Relaxed structures from a DFT study of interstitial Os in Si (Fd-3m)

They can include metastable forms and reference structures, such as a clean host or a free molecule. Learned potentials proposed many of the starting structures, and made any amorphous part.

A periodic cell (OsSi256, charge +2), relaxed in HSE06:
257
Lattice="-10.8781 10.8781 10.8781 10.8781 -10.8781 10.8781 10.8781 10.8781 -10.8781" pbc="T T T"
Si 8.167 10.87 -8.153
Si 9.52 6.801 -6.798
Si 12.235 9.516 -6.798
Si 5.44 5.438 -5.437
Si 10.883 5.437 -5.439
Si 16.312 5.441 -5.439
Si 8.155 8.156 -5.442
Si 13.599 8.154 -5.439
Si 5.444 10.869 -5.43
Si 4.079 4.079 -4.08
Si 6.799 6.801 -4.077
Si 12.221 6.815 -4.069
Si 4.077 9.515 -4.076
Si 9.503 9.534 -4.095
Si 6.796 12.24 -4.076
Si 4.076 14.96 -4.077
Si 5.438 2.721 -2.718
Si 2.719 5.439 -2.721
Si 8.158 5.437 -2.714
Si 13.598 5.439 -2.722
Si 5.438 8.156 -2.717
Si 10.859 8.177 -2.738
Si 2.72 10.88 -2.72
Si 8.155 10.881 -2.717
Si 5.437 13.599 -2.718
Si 2.719 16.317 -2.715
Si 4.079 1.359 -1.36
Si 12.179 4.021 -1.418
Si 1.361 4.079 -1.359
Si 6.796 4.082 -1.357
Si 17.666 4.063 -1.376
Si 4.077 6.798 -1.359
Si 9.528 6.815 -1.376
Si 1.359 9.519 -1.36
Si 6.799 9.516 -1.362
Si 12.221 9.508 -1.376
Si 4.079 12.237 -1.36
Si 1.36 14.958 -1.358
Si -0.002 0.001 0.001
Si 5.44 0.001 0
Si 10.883 0 -0.002
Si 16.312 0 0.002
Si 2.719 2.718 0
Si 8.158 2.724 -0.002
Si 13.597 2.716 0
Si 0.004 5.439 0
Si 5.435 5.439 0
Si 10.875 5.439 0
Os 13.598 5.439 0
Si 2.719 8.16 0
Si 8.159 8.153 0.002
Si -0.001 10.876 0
Si 5.44 10.876 0.001
Si 2.719 13.596 0
Si -0.002 16.317 0
Si 17.693 1.343 1.35
Si 9.502 9.534 1.35
Si 4.079 -1.359 1.36
Si 9.52 -1.359 1.363
Si 1.359 1.359 1.36
Si 6.799 1.362 1.363
Si 12.221 1.37 1.376
Si 15.015 4.021 1.418
Si -1.358 4.082 1.357
Si 4.077 4.079 1.36
Si 9.528 4.062 1.377
Si 1.361 6.798 1.36
Si 6.796 6.796 1.357
Si 12.179 6.857 1.418
Si -1.361 9.516 1.363
Si 4.079 9.519 1.36
Si 1.359 12.237 1.36
Si 6.795 12.241 1.358
Si -1.361 14.957 1.36
Si 4.079 14.958 1.358
Si 1.36 17.676 1.358
Si -1.357 20.393 1.358
Si 2.72 -0.002 2.721
Si 8.155 -0.004 2.717
Si 13.599 0 2.715
Si 0 2.721 2.718
Si 5.438 2.722 2.718
Si 10.859 2.701 2.738
Si 2.719 5.439 2.721
Si 8.159 5.441 2.715
Si 13.597 5.439 2.723
Si 0.001 8.156 2.718
Si 5.438 8.157 2.718
Si -2.716 10.881 2.717
Si 2.719 10.88 2.721
Si 8.15 10.886 2.725
Si 0.001 13.599 2.719
Si 5.436 13.6 2.719
Si -2.718 16.316 2.721
Si 2.719 16.317 2.716
Si 0.002 19.034 2.719
Si 16.364 2.672 2.768
Si 10.83 8.206 2.767
Si 14.957 -4.079 4.08
Si 6.796 -1.363 4.077
Si 12.235 -1.359 4.077
Si 17.674 -1.363 4.077
Si 9.503 1.344 4.095
Si 14.947 1.343 4.096
Si -1.358 1.362 4.077
Si 4.077 1.363 4.076
Si -4.063 4.089 4.096
Si 1.359 4.079 4.08
Si 6.799 4.077 4.077
Si 12.221 4.062 4.069
Si -1.361 6.801 4.077
Si 4.079 6.799 4.08
Si 9.502 6.789 4.096
Si -4.064 9.534 4.095
Si 1.362 9.515 4.077
Si 6.796 9.515 4.077
Si -1.357 12.24 4.077
Si 4.081 12.24 4.08
Si 1.362 14.96 4.077
Si 6.796 14.955 4.08
Si 4.076 17.674 4.077
Si 10.877 -5.439 5.441
Si 8.167 -2.714 5.431
Si 13.598 -2.719 5.438
Si 0.002 0.003 5.436
Si 5.444 0.008 5.431
Si 10.88 -0.004 5.443
Si -2.711 2.714 5.448
Si 2.72 2.718 5.441
Si 8.155 2.722 5.443
Si 13.599 2.724 5.439
Si -0.002 5.438 5.438
Si 5.44 5.439 5.438
Si 10.883 5.441 5.439
Si 16.312 5.437 5.439
Si -2.717 8.156 5.443
Si 2.719 8.159 5.441
Si 8.15 8.164 5.448
Si 13.595 8.153 5.439
Si -5.442 10.881 5.443
Si -0.006 10.869 5.431
Si 5.436 10.874 5.436
Si -2.728 13.592 5.431
Si 2.717 13.602 5.44
Si 9.517 -6.802 6.801
Si 6.815 -4.09 6.783
Si 12.237 -4.079 6.798
Si 9.521 -1.363 6.802
Si 4.069 -1.343 6.783
Si 1.357 1.359 6.801
Si 6.796 1.362 6.802
Si 12.235 1.362 6.798
Si -1.357 4.081 6.802
Si 4.079 4.079 6.798
Si 9.52 4.077 6.798
Si -4.082 6.801 6.798
Si 1.359 6.799 6.798
Si 6.795 6.796 6.802
Si 12.24 6.796 6.802
Si -6.797 9.516 6.798
Si -1.358 9.516 6.802
Si 4.082 9.519 6.801
Si 9.521 9.515 6.802
Si -4.082 12.24 6.802
Si 1.369 12.221 6.783
Si 6.814 12.222 6.784
Si 4.096 14.941 6.809
Si -1.377 14.967 6.783
Si 5.487 -2.672 8.111
Si -0.048 13.55 8.111
Si 5.457 13.579 8.14
Si 10.879 -8.157 8.161
Si 8.158 -5.437 8.164
Si 10.879 -2.721 8.16
Si 2.721 0 8.164
Si 8.167 0.008 8.153
Si 0.002 2.72 8.161
Si 5.437 2.72 8.16
Si 10.88 2.722 8.16
Si -2.722 5.438 8.158
Si 2.719 5.439 8.157
Si 8.16 5.439 8.158
Si -5.442 8.156 8.16
Si 0.001 8.157 8.16
Si 5.436 8.157 8.161
Si 10.879 8.157 8.16
Si -8.16 10.876 8.158
Si -2.729 10.869 8.153
Si 2.717 10.878 8.164
Si 8.162 10.874 8.161
Si 9.517 -9.516 9.516
Si 9.52 -4.082 9.521
Si 4.137 -4.021 9.46
Si 6.815 -1.344 9.529
Si -1.358 1.359 9.516
Si 4.076 1.362 9.521
Si 9.521 1.363 9.521
Si -4.079 4.079 9.518
Si 1.36 4.081 9.519
Si 6.799 4.079 9.518
Si -6.8 6.798 9.521
Si -1.361 6.799 9.518
Si 4.078 6.797 9.519
Si 9.517 6.799 9.518
Si -9.519 9.519 9.518
Si -4.083 9.515 9.521
Si 1.362 9.516 9.521
Si 6.796 9.519 9.516
Si -1.377 12.221 9.529
Si 4.095 12.248 9.502
Si 8.158 -8.154 10.88
Si 5.442 -5.439 10.878
Si 2.719 -2.717 10.879
Si 8.158 -2.725 10.877
Si 0.004 -0.001 10.88
Si 5.434 0 10.877
Si -2.718 2.718 10.879
Si 2.719 2.723 10.878
Si 8.157 2.718 10.878
Si -5.438 5.439 10.878
Si -0.002 5.439 10.878
Si 5.44 5.439 10.878
Si -8.159 8.16 10.878
Si -2.718 8.159 10.878
Si 2.719 8.154 10.878
Si 8.157 8.16 10.879
Si 1.362 1.362 12.235
Si 6.796 1.359 12.241
Si -1.361 4.079 12.238
Si 4.079 4.081 12.238
Si -4.079 6.799 12.239
Si 1.36 6.797 12.238
Si 6.799 6.799 12.238
Si 4.076 9.516 12.235
Si 6.788 -4.063 12.255
Si 4.095 -1.37 12.255
Si 8.158 -5.441 13.593
Si 5.457 -2.701 13.617
Si 2.717 -0.001 13.593
Si 0.001 2.72 13.597
Si 5.436 2.72 13.596
Si -2.722 5.439 13.599
Si 2.719 5.439 13.599
Si -5.441 8.157 13.597
Si 0.002 8.157 13.596
Si 5.437 8.157 13.597
Si 4.095 -4.063 14.947
Si 1.369 -1.344 14.974
Si -1.357 1.362 14.955
Si 4.081 1.359 14.955
Si 1.359 4.079 14.959
Si 6.795 4.081 14.955
Si -1.357 6.796 14.955
Si -0.006 0.008 16.326
Si -2.716 2.722 16.314
Si 2.718 2.718 16.316
Si 1.362 1.363 17.68

A periodic cell (OsSi256, charge +1, net moment 1 μB), relaxed in HSE06:
257
Lattice="-10.8781 10.8781 10.8781 10.8781 -10.8781 10.8781 10.8781 10.8781 -10.8781" pbc="T T T"
Si 9.518 9.519 -9.518
Si 8.163 10.876 -8.153
Si 9.516 6.795 -6.796
Si 6.799 9.52 -6.796
Si 12.231 9.495 -6.804
Si 5.439 5.44 -5.44
Si 8.161 8.161 -5.439
Si 13.589 8.151 -5.446
Si 5.438 10.878 -5.437
Si 4.079 4.081 -4.079
Si 6.8 6.8 -4.079
Si 12.238 6.791 -4.078
Si 4.079 9.516 -4.079
Si 9.523 9.524 -4.079
Si 6.798 12.238 -4.079
Si 4.079 14.96 -4.079
Si 5.437 2.72 -2.719
Si 10.874 2.718 -2.718
Si 2.719 5.44 -2.718
Si 8.154 5.435 -2.72
Si 13.597 5.433 -2.719
Si 10.865 8.142 -2.728
Si 5.44 8.158 -2.719
Si 8.161 10.881 -2.722
Si 5.438 13.598 -2.721
Si 2.718 16.318 -2.719
Si 4.079 1.36 -1.36
Si 9.513 1.36 -1.356
Si 14.957 1.36 -1.357
Si 1.362 4.077 -1.358
Si 6.795 4.078 -1.358
Si 12.236 4.076 -1.359
Si 17.675 4.076 -1.361
Si 4.079 6.798 -1.358
Si 9.51 6.791 -1.356
Si 14.956 6.791 -1.361
Si 6.8 9.52 -1.362
Si 4.079 12.238 -1.362
Si 12.195 9.476 -1.317
Si 0.005 -0.002 0.005
Si 5.436 0.003 0.004
Si 10.88 0.002 -0.003
Si 16.318 0.001 0.003
Si 2.721 2.716 0.004
Si 8.153 2.721 0.005
Si 13.595 2.718 0.004
Si 19.033 2.717 -0.003
Si 0.001 5.437 -0.002
Si 5.439 5.436 0.004
Si 10.878 5.437 0
Si 16.317 5.434 0.001
Si 13.605 8.142 0.012
Si 2.72 8.163 -0.004
Si 8.156 8.16 -0.001
Si 5.44 10.88 -0.003
Si 10.864 10.884 0.014
Si 2.718 13.596 -0.003
Si 0.002 16.316 -0.001
Si 5.438 16.313 -0.004
Si 4.079 -1.354 1.366
Si 14.957 -1.357 1.362
Si 1.366 1.358 1.369
Si 6.791 1.362 1.368
Si 12.234 1.36 1.364
Si 17.68 1.36 1.364
Si 4.078 4.074 1.366
Si 9.518 4.079 1.36
Si 14.957 4.077 1.362
Si 1.355 6.806 1.352
Si 6.795 6.803 1.358
Si 12.234 6.791 1.368
Si -1.36 9.519 1.36
Si 4.079 9.521 1.358
Si 9.51 9.515 1.368
Si 1.356 12.238 1.355
Si 6.802 12.238 1.355
Si -1.352 14.961 1.368
Si 4.079 14.955 1.358
Si 1.362 17.673 1.358
Si 10.88 -2.718 2.721
Si 16.316 -2.715 2.724
Si 2.711 -0.013 2.743
Si 8.172 0.006 2.706
Si 13.596 0.001 2.722
Si -0.014 2.714 2.706
Si 5.447 2.733 2.743
Si 10.873 2.722 2.725
Si 16.318 2.718 2.722
Si -2.722 5.437 2.721
Si 13.598 5.435 2.724
Si 2.727 5.455 2.707
Si 8.166 5.452 2.712
Si 0 8.161 2.72
Si 5.439 8.163 2.719
Si 10.879 8.16 2.722
Si 2.717 10.879 2.716
Si 8.155 10.88 2.722
Si 0.002 13.596 2.722
Si 5.44 13.597 2.716
Si -2.722 16.316 2.722
Si 2.719 16.313 2.719
Si -0.009 19.025 2.712
Si 6.841 -1.402 4.037
Si 1.317 4.122 4.037
Si 12.236 -1.358 4.082
Si -1.352 1.358 4.087
Si 4.079 1.36 4.094
Si 9.51 1.362 4.087
Si 14.957 1.36 4.082
Si -4.078 4.077 4.082
Si 6.805 4.103 4.074
Si 12.236 4.078 4.083
Si -1.368 6.807 4.076
Si 4.078 6.807 4.08
Si 9.52 6.803 4.082
Si 1.358 9.522 4.078
Si 6.797 9.521 4.081
Si -1.365 12.238 4.076
Si 4.079 12.238 4.077
Si 1.361 14.955 4.081
Si 6.799 14.954 4.078
Si 4.08 17.669 4.08
Si 8.171 -2.736 5.447
Si 13.596 -2.721 5.439
Si 5.484 -0.077 5.393
Si 0.021 -0.013 5.431
Si 10.875 0.003 5.441
Si -2.717 2.717 5.441
Si 8.136 2.732 5.432
Si 13.597 2.72 5.441
Si 2.673 2.796 5.394
Si -5.438 5.44 5.439
Si 5.446 5.447 5.432
Si 10.874 5.437 5.439
Si -0.013 5.456 5.447
Si -2.724 8.163 5.44
Si 2.719 8.165 5.439
Si 8.159 8.164 5.439
Si -0.004 10.879 5.437
Si 5.438 10.881 5.439
Si -2.723 13.596 5.438
Si 2.719 13.595 5.439
Si -0.002 16.312 5.439
Si 5.438 16.311 5.439
Si 6.797 -4.087 6.798
Si 12.236 -4.078 6.799
Si 4.079 -1.387 6.799
Si 9.513 -1.355 6.798
Si 1.373 1.36 6.799
Os 4.079 1.36 6.799
Si 6.785 1.36 6.799
Si 12.238 1.36 6.799
Si -1.355 4.074 6.798
Si 4.079 4.107 6.799
Si 9.513 4.074 6.8
Si -4.078 6.798 6.799
Si 1.36 6.807 6.798
Si 6.797 6.807 6.8
Si 12.236 6.798 6.799
Si -6.799 9.516 6.799
Si -1.363 9.521 6.799
Si 4.079 9.523 6.799
Si 9.52 9.521 6.799
Si -4.082 12.238 6.799
Si 1.356 12.238 6.799
Si 6.801 12.238 6.799
Si -1.363 14.955 6.799
Si 4.079 14.953 6.799
Si 10.881 -8.16 8.16
Si 8.159 -5.444 8.159
Si 5.446 -2.728 8.166
Si 10.874 -2.717 8.159
Si 2.673 -0.077 8.204
Si 8.136 -0.013 8.166
Si 13.597 0 8.157
Si 0.021 2.732 8.166
Si 10.875 2.717 8.157
Si 5.485 2.796 8.204
Si -2.717 5.437 8.159
Si 2.711 5.447 8.166
Si 8.171 5.456 8.15
Si -5.439 8.158 8.16
Si -0.002 8.164 8.159
Si 5.438 8.165 8.159
Si 10.882 8.163 8.158
Si -8.157 10.878 8.159
Si -2.723 10.88 8.16
Si 2.719 10.881 8.158
Si 8.162 10.879 8.16
Si 5.438 13.595 8.158
Si 9.522 -9.518 9.522
Si 9.52 -4.083 9.515
Si 6.805 -1.383 9.524
Si 12.236 -1.358 9.515
Si -1.352 1.362 9.511
Si 4.079 1.36 9.504
Si 9.51 1.358 9.511
Si -4.079 4.078 9.515
Si 1.352 4.103 9.524
Si 12.236 4.077 9.516
Si -6.8 6.8 9.52
Si -1.362 6.803 9.515
Si 4.079 6.807 9.517
Si 9.526 6.807 9.522
Si -9.516 9.52 9.52
Si -4.083 9.521 9.521
Si 1.361 9.521 9.517
Si 6.799 9.522 9.519
Si 6.841 4.122 9.561
Si 8.166 -2.732 10.886
Si 5.447 -0.013 10.855
Si 10.873 -0.002 10.873
Si -2.716 2.722 10.873
Si 2.71 2.733 10.855
Si 8.172 2.714 10.892
Si -0.009 5.452 10.886
Si 5.431 5.455 10.89
Si -8.159 8.161 10.882
Si -2.722 8.16 10.876
Si 2.719 8.163 10.879
Si 8.157 8.161 10.878
Si 9.51 -6.795 12.23
Si 6.795 -4.083 12.24
Si 4.078 -1.354 12.232
Si 1.366 1.362 12.229
Si 6.791 1.358 12.229
Si -1.36 4.079 12.238
Si 4.079 4.074 12.232
Si -4.076 6.791 12.23
Si 1.362 6.803 12.24
Si 6.802 6.806 12.246
Si -1.352 9.515 12.23
Si 5.439 -2.717 13.594
Si 2.721 0.003 13.594
Si 8.153 -0.002 13.593
Si 0.005 2.721 13.593
Si 5.436 2.716 13.594
Si -2.721 5.437 13.598
Si 2.719 5.436 13.594
Si -5.448 8.142 13.585
Si 4.079 -4.078 14.956
Si 1.362 -1.358 14.955
Si 6.795 -1.358 14.956
Si -1.356 1.36 14.954
Si 4.079 1.36 14.957
Si 1.363 4.078 14.956
Si 6.796 4.077 14.955
Si -1.352 6.791 14.954
Si 4.078 6.798 14.956
Si 2.719 -2.72 16.316
Si 0.002 0.002 16.316
Si 5.437 0 16.317
Si -2.717 2.718 16.316
Si 2.721 2.72 16.317
Si 0.004 5.435 16.318
Si 1.362 1.36 17.677
Si -1.358 4.077 17.677

A periodic cell (OsSi256, net moment 2 μB), relaxed in HSE06:
257
Lattice="-10.8781 10.8781 10.8781 10.8781 -10.8781 10.8781 10.8781 10.8781 -10.8781" pbc="T T T"
Si 10.877 8.166 -8.159
Si 8.165 10.878 -8.159
Si 9.516 6.814 -6.797
Si 6.814 9.516 -6.797
Si 10.876 5.443 -5.443
Si 8.153 8.153 -5.434
Si 5.443 10.876 -5.443
Si 9.519 4.081 -4.082
Si 6.795 6.795 -4.076
Si 12.233 6.786 -4.067
Si 4.081 9.519 -4.082
Si 9.516 9.517 -4.095
Si 6.786 12.234 -4.067
Si 10.877 2.72 -2.72
Si 8.16 5.439 -2.719
Si 13.599 5.431 -2.712
Si 5.438 8.16 -2.719
Si 10.876 8.163 -2.724
Si 2.72 10.877 -2.72
Si 8.162 10.876 -2.724
Si 5.431 13.6 -2.712
Si 9.517 1.36 -1.36
Si 14.959 1.359 -1.357
Si 6.801 4.08 -1.36
Si 12.237 4.075 -1.355
Si 4.079 6.801 -1.36
Si 9.519 6.801 -1.362
Si 1.359 9.518 -1.36
Si 6.801 9.519 -1.362
Si 4.074 12.237 -1.355
Si 1.358 14.959 -1.357
Si -0.001 0 0.007
Si 5.434 -0.002 0.005
Si 10.877 0 0
Si 16.321 0.002 0.004
Si 8.157 2.718 0.001
Si 13.598 2.717 0.003
Si 2.756 2.757 -0.037
Si -0.002 5.434 0.004
Si 5.446 5.446 -0.002
Si 10.877 5.44 -0.001
Si 2.718 8.157 0.001
Si 8.16 8.161 -0.001
Si -0.001 10.878 0
Si 5.439 10.878 -0.001
Si 2.716 13.598 0.003
Si 0.001 16.322 0.005
Si 1.415 1.416 1.304
Si 9.517 -1.359 1.361
Si 14.959 -1.359 1.361
Si 6.796 1.359 1.361
Si 12.237 1.359 1.361
Si 17.692 1.362 1.358
Si 4.091 4.092 1.364
Si 9.517 4.079 1.36
Si 14.959 4.077 1.361
Si 1.358 6.796 1.361
Si 6.802 6.803 1.36
Si 12.237 6.799 1.359
Si -1.359 9.518 1.361
Si 4.079 9.518 1.36
Si 9.519 9.519 1.36
Si 1.358 12.238 1.361
Si 6.798 12.238 1.359
Si -1.359 14.96 1.361
Si 4.076 14.959 1.361
Si 1.361 17.692 1.358
Si 5.434 -2.715 2.718
Si 10.877 -2.72 2.72
Si 16.321 -2.715 2.721
Os -0.001 0 2.72
Si 2.712 0 2.72
Si 8.157 0 2.72
Si 13.598 0 2.72
Si -0.001 2.712 2.72
Si 5.434 2.715 2.721
Si 10.877 2.72 2.72
Si 16.321 2.715 2.718
Si -2.716 5.434 2.718
Si 2.714 5.434 2.721
Si 8.157 5.438 2.72
Si 13.598 5.438 2.719
Si -0.001 8.158 2.72
Si 5.438 8.158 2.72
Si 10.877 8.158 2.72
Si -2.72 10.878 2.72
Si 2.719 10.878 2.72
Si 8.158 10.878 2.72
Si -0.001 13.598 2.72
Si 5.438 13.598 2.719
Si -2.716 16.322 2.721
Si 2.714 16.322 2.718
Si 9.517 -4.08 4.079
Si 14.959 -4.077 4.078
Si 1.415 -1.416 4.135
Si 6.796 -1.359 4.078
Si 12.237 -1.359 4.078
Si -1.416 1.416 4.135
Si 4.063 1.362 4.081
Si 9.517 1.359 4.078
Si 14.959 1.359 4.078
Si 1.361 4.064 4.081
Si 6.796 4.077 4.078
Si 12.238 4.079 4.079
Si -1.359 6.796 4.078
Si 4.076 6.797 4.078
Si 9.518 6.799 4.08
Si -4.08 9.518 4.079
Si 1.358 9.518 4.078
Si 6.798 9.518 4.08
Si -1.359 12.238 4.078
Si 4.079 12.238 4.08
Si -4.077 14.959 4.078
Si 1.358 14.96 4.078
Si 10.877 -5.44 5.44
Si 8.157 -2.718 5.438
Si 13.598 -2.717 5.437
Si 0 0 5.432
Si 5.434 0.002 5.435
Si 10.877 0 5.439
Si 2.724 2.725 5.444
Si 8.157 2.717 5.437
Si 13.598 2.718 5.438
Si 0.001 5.434 5.435
Si 5.439 5.439 5.437
Si 10.878 5.44 5.44
Si -2.719 8.157 5.438
Si 2.716 8.158 5.437
Si 8.159 8.16 5.44
Si -5.44 10.877 5.44
Si -0.001 10.878 5.439
Si 5.439 10.879 5.44
Si -2.718 13.598 5.437
Si 2.718 13.599 5.438
Si 2.756 -2.757 5.476
Si -2.758 2.757 5.477
Si 9.519 -6.802 6.801
Si 6.801 -4.08 6.799
Si 12.237 -4.075 6.794
Si 4.091 -1.356 6.811
Si 9.517 -1.36 6.799
Si 1.361 1.362 6.783
Si 6.796 1.358 6.796
Si 12.238 1.36 6.799
Si -1.356 4.092 6.811
Si 4.082 4.083 6.802
Si 9.518 4.075 6.794
Si 14.954 4.08 6.799
Si -4.08 6.801 6.799
Si 1.358 6.797 6.796
Si 6.798 6.798 6.796
Si 12.236 6.801 6.801
Si -6.802 9.519 6.801
Si -1.361 9.518 6.799
Si 4.074 9.519 6.794
Si 9.519 9.519 6.801
Si -4.076 12.238 6.795
Si 1.359 12.238 6.799
Si 6.801 12.237 6.801
Si 4.079 14.955 6.799
Si 10.876 -8.163 8.163
Si 8.16 -5.439 8.158
Si 13.599 -5.432 8.151
Si 5.446 -2.722 8.166
Si 10.877 -2.72 8.159
Si 2.714 0.002 8.154
Si 8.157 0 8.158
Si 0.001 2.715 8.154
Si 5.439 2.717 8.159
Si 10.878 2.72 8.159
Si -2.723 5.446 8.166
Si 2.717 5.439 8.159
Si 8.156 5.431 8.151
Si 13.595 5.439 8.159
Si -5.44 8.16 8.159
Si 0 8.158 8.158
Si 5.431 8.156 8.151
Si 10.879 8.163 8.163
Si -8.164 10.876 8.163
Si -2.721 10.877 8.159
Si 2.72 10.879 8.159
Si 8.162 10.88 8.163
Si -5.432 13.6 8.151
Si 5.438 13.596 8.159
Si 9.516 -9.517 9.534
Si 6.795 -6.795 9.515
Si 12.233 -6.787 9.506
Si 4.079 -4.08 9.521
Si 9.519 -4.081 9.521
Si 1.358 -1.359 9.516
Si 6.802 -1.36 9.523
Si -1.36 1.359 9.516
Si 4.076 1.358 9.516
Si 9.518 1.36 9.518
Si -4.08 4.08 9.521
Si 1.358 4.077 9.516
Si 6.798 4.077 9.518
Si -6.796 6.795 9.515
Si -1.36 6.803 9.523
Si 4.076 6.798 9.518
Si 9.522 6.786 9.506
Si -9.517 9.516 9.534
Si -4.082 9.519 9.521
Si 1.36 9.518 9.518
Si 6.786 9.522 9.506
Si -6.787 12.234 9.506
Si 8.121 8.121 10.841
Si 8.153 -8.153 10.873
Si 5.438 -5.439 10.88
Si 2.718 -2.718 10.877
Si 8.16 -2.721 10.881
Si -0.001 0 10.877
Si 5.438 0 10.877
Si -2.719 2.718 10.877
Si 2.716 2.717 10.877
Si 8.159 2.721 10.879
Si -5.44 5.439 10.88
Si 0 5.438 10.877
Si 5.431 5.431 10.876
Si -8.154 8.153 10.873
Si -2.721 8.161 10.881
Si 2.72 8.16 10.879
Si 9.516 -6.814 12.236
Si 6.801 -4.081 12.239
Si 4.079 -1.36 12.237
Si 1.358 1.359 12.238
Si 6.798 1.36 12.238
Si -1.361 4.079 12.237
Si 4.074 4.075 12.238
Si -4.082 6.801 12.239
Si 1.36 6.799 12.238
Si 6.786 6.786 12.242
Si -6.815 9.516 12.236
Si 9.462 9.462 12.182
Si 5.439 -2.72 13.597
Si 2.719 0 13.598
Si -0.001 2.72 13.598
Si 5.439 2.72 13.598
Si -2.721 5.44 13.597
Si 2.72 5.44 13.598
Si 6.786 -6.787 14.954
Si 4.074 -4.075 14.957
Si 1.358 -1.359 14.958
Si -1.359 1.359 14.958
Si 4.079 1.36 14.958
Si -4.076 4.075 14.957
Si 1.359 4.079 14.958
Si -6.787 6.786 14.953
Si 5.431 -5.432 16.32
Si 2.716 -2.717 16.318
Si -0.001 0 16.318
Si -2.718 2.717 16.318
Si 2.718 2.718 16.319
Si -5.432 5.431 16.32
Si 5.438 5.439 16.315
Si 1.358 1.359 17.68
Si 4.079 4.08 17.674
